Relaxed structures from a DFT study of these cases:
- Cu in place of one Co atom 0.2 Å below the Al/Co-terminated CoAl(110) surface
- Cu in place of one Co atom 2.1 Å below the Al/Co-terminated CoAl(110) surface
- Cu in place of one Co atom 4.1 Å below the Al/Co-terminated CoAl(110) surface

They can include metastable forms, forms that only their symmetry keeps from distorting, and reference structures, such as a clean host or a free molecule. Many lattices were held, and may come from another functional. Learned potentials proposed many of the starting structures, and made any amorphous part.

A slab (36 Al, 35 Co and 1 Cu atoms), relaxed in rev-vdW-DF2 with the first 24 atoms held:
72
Lattice="8.509 0 0 -2.8363 8.0223 0 0 0 23.5" pbc="T T F"
Al 0 0 5.5
Co 6.145 0.669 5.5
Al 3.782 1.337 5.5
Co 1.418 2.006 5.5
Al -0.945 2.674 5.5
Co 5.2 3.343 5.5
Al 2.836 4.011 5.5
Co 0.473 4.68 5.5
Al -1.891 5.348 5.5
Co 4.255 6.017 5.5
Al 1.891 6.685 5.5
Co -0.473 7.354 5.5
Co 4.255 0 7.506
Al 1.891 0.669 7.506
Co -0.473 1.337 7.506
Al 5.673 2.006 7.506
Co 3.309 2.674 7.506
Al 0.945 3.343 7.506
Co -1.418 4.011 7.506
Al 4.727 4.68 7.506
Co 2.364 5.348 7.506
Al 0 6.017 7.506
Co -2.364 6.685 7.506
Al 3.782 7.354 7.506
Al 0 0 9.503
Co 6.145 0.669 9.512
Al 3.781 1.337 9.504
Co 1.416 2.005 9.51
Al -0.946 2.675 9.508
Co 5.201 3.343 9.515
Al 2.836 4.011 9.503
Co 0.472 4.679 9.515
Al -1.89 5.347 9.508
Co 4.257 6.017 9.51
Al 1.892 6.685 9.504
Co -0.472 7.353 9.512
Co 4.254 0 11.507
Al 1.89 0.669 11.522
Co -0.472 1.334 11.506
Al 5.671 2.007 11.524
Co 3.304 2.674 11.504
Al 0.945 3.344 11.524
Co -1.418 4.011 11.526
Al 4.727 4.678 11.524
Co 2.368 5.349 11.504
Al 0.002 6.015 11.524
Co -2.364 6.689 11.506
Al 3.783 7.354 11.522
Al 0 0 13.533
Co 6.147 0.674 13.507
Al 3.778 1.335 13.519
Co 1.414 2.008 13.508
Al -0.941 2.663 13.524
Co 5.211 3.346 13.522
Al 2.836 4.011 13.526
Co 0.462 4.676 13.522
Al 6.613 5.36 13.524
Co 4.258 6.014 13.508
Al 1.894 6.687 13.519
Co -0.475 7.349 13.507
Co 4.254 0 15.436
Co 3.337 2.666 15.436
Co 2.335 5.356 15.436
Co -0.476 1.355 15.456
Co 6.148 6.668 15.456
Cu -1.419 4.011 15.601
Al 1.897 0.671 15.651
Al 5.648 1.954 15.659
Al 1.013 3.324 15.657
Al 4.658 4.699 15.657
Al 0.023 6.068 15.659
Al 3.775 7.352 15.652

A slab (36 Al, 35 Co and 1 Cu atoms), relaxed in rev-vdW-DF2 with the first 24 atoms held:
72
Lattice="8.509 0 0 -2.8363 8.0223 0 0 0 23.5" pbc="T T F"
Al 0 0 5.5
Co 6.145 0.669 5.5
Al 3.782 1.337 5.5
Co 1.418 2.006 5.5
Al -0.945 2.674 5.5
Co 5.2 3.343 5.5
Al 2.836 4.011 5.5
Co 0.473 4.68 5.5
Al -1.891 5.348 5.5
Co 4.255 6.017 5.5
Al 1.891 6.685 5.5
Co -0.473 7.354 5.5
Co 4.255 0 7.506
Al 1.891 0.669 7.506
Co -0.473 1.337 7.506
Al 5.673 2.006 7.506
Co 3.309 2.674 7.506
Al 0.945 3.343 7.506
Co -1.418 4.011 7.506
Al 4.727 4.68 7.506
Co 2.364 5.348 7.506
Al 0 6.017 7.506
Co -2.364 6.685 7.506
Al 3.782 7.354 7.506
Al 0.003 0 9.506
Co 6.144 0.674 9.508
Al 3.782 1.337 9.508
Co 1.418 2.006 9.515
Al -0.946 2.674 9.508
Co 5.202 3.337 9.508
Al 2.834 4.011 9.506
Co 0.466 4.678 9.509
Al -1.89 5.35 9.506
Co 4.255 6.017 9.52
Al 1.89 6.684 9.506
Co -0.466 7.356 9.509
Al 1.893 0.669 11.522
Co 8.033 1.333 11.517
Al 5.673 2.006 11.54
Co 3.312 2.678 11.517
Al 0.943 3.342 11.522
Co 7.088 4.012 11.517
Al 4.735 4.662 11.5
Co 2.371 5.35 11.521
Al 0 6.017 11.52
Co 6.138 6.684 11.522
Al 3.774 7.372 11.5
Co 1.421 8.021 11.517
Al 0.026 0.035 13.542
Co 6.154 0.646 13.521
Al 3.786 1.338 13.539
Co 1.419 2.006 13.508
Al 7.56 2.673 13.539
Co 5.192 3.365 13.521
Al 2.811 3.977 13.541
Co 0.485 4.674 13.505
Al -1.843 5.339 13.54
Al 1.844 6.694 13.539
Co -0.484 7.359 13.505
Cu 4.255 6.017 13.586
Co 2.382 5.355 15.45
Co 6.127 6.678 15.45
Co 8.03 1.333 15.457
Co 3.315 2.679 15.457
Co 7.087 4.013 15.453
Co 1.423 8.019 15.453
Al 1.894 0.666 15.655
Al 5.672 2.005 15.676
Al 0.943 3.345 15.655
Al 0 6.016 15.653
Al 4.739 4.65 15.793
Al 3.771 7.384 15.792

A slab (36 Al, 35 Co and 1 Cu atoms), relaxed in rev-vdW-DF2 with the first 24 atoms held:
72
Lattice="8.509 0 0 -2.8363 8.0223 0 0 0 23.5" pbc="T T F"
Al 0 0 5.5
Co 6.145 0.669 5.5
Al 3.782 1.337 5.5
Co 1.418 2.006 5.5
Al -0.945 2.674 5.5
Co 5.2 3.343 5.5
Al 2.836 4.011 5.5
Co 0.473 4.68 5.5
Al -1.891 5.348 5.5
Co 4.255 6.017 5.5
Al 1.891 6.685 5.5
Co -0.473 7.354 5.5
Co 4.255 0 7.506
Al 1.891 0.669 7.506
Co -0.473 1.337 7.506
Al 5.673 2.006 7.506
Co 3.309 2.674 7.506
Al 0.945 3.343 7.506
Co -1.418 4.011 7.506
Al 4.727 4.68 7.506
Co 2.364 5.348 7.506
Al 0 6.017 7.506
Co -2.364 6.685 7.506
Al 3.782 7.354 7.506
Al 0 0 9.507
Co 6.141 0.667 9.522
Al 3.773 1.357 9.477
Co 1.419 2.004 9.522
Al -0.945 2.674 9.507
Co 5.197 3.34 9.521
Al 2.836 4.011 9.515
Co 0.475 4.682 9.52
Al 6.617 5.348 9.507
Co 4.253 6.018 9.522
Al 1.899 6.665 9.477
Co -0.468 7.355 9.522
Cu 4.254 0 11.533
Al 1.847 0.68 11.536
Co 8.021 1.34 11.519
Al 5.692 2.038 11.535
Co 3.312 2.659 11.521
Al 0.948 3.343 11.535
Co -1.418 4.011 11.518
Al 4.724 4.678 11.535
Co 2.36 5.363 11.521
Al -0.02 5.983 11.535
Co -2.348 6.682 11.519
Al 3.825 7.342 11.536
Co 6.14 0.667 13.515
Co 1.419 2.006 13.517
Al -0.944 2.673 13.548
Co 5.197 3.341 13.517
Al 2.836 4.01 13.547
Co 0.474 4.68 13.517
Al 6.616 5.349 13.548
Co 4.252 6.016 13.517
Co -0.468 7.355 13.515
Al 8.508 -0.001 13.551
Al 3.771 1.364 13.589
Al 1.901 6.657 13.589
Co -0.468 1.337 15.468
Co 3.301 2.689 15.484
Co 7.09 4.01 15.459
Co 2.369 5.332 15.484
Co 6.138 6.683 15.468
Co 1.417 8.021 15.462
Al 1.89 0.668 15.672
Al 5.672 2.007 15.672
Al 0.939 3.341 15.672
Al 4.731 4.679 15.673
Al -0.002 6.014 15.672
Al 3.78 7.352 15.672
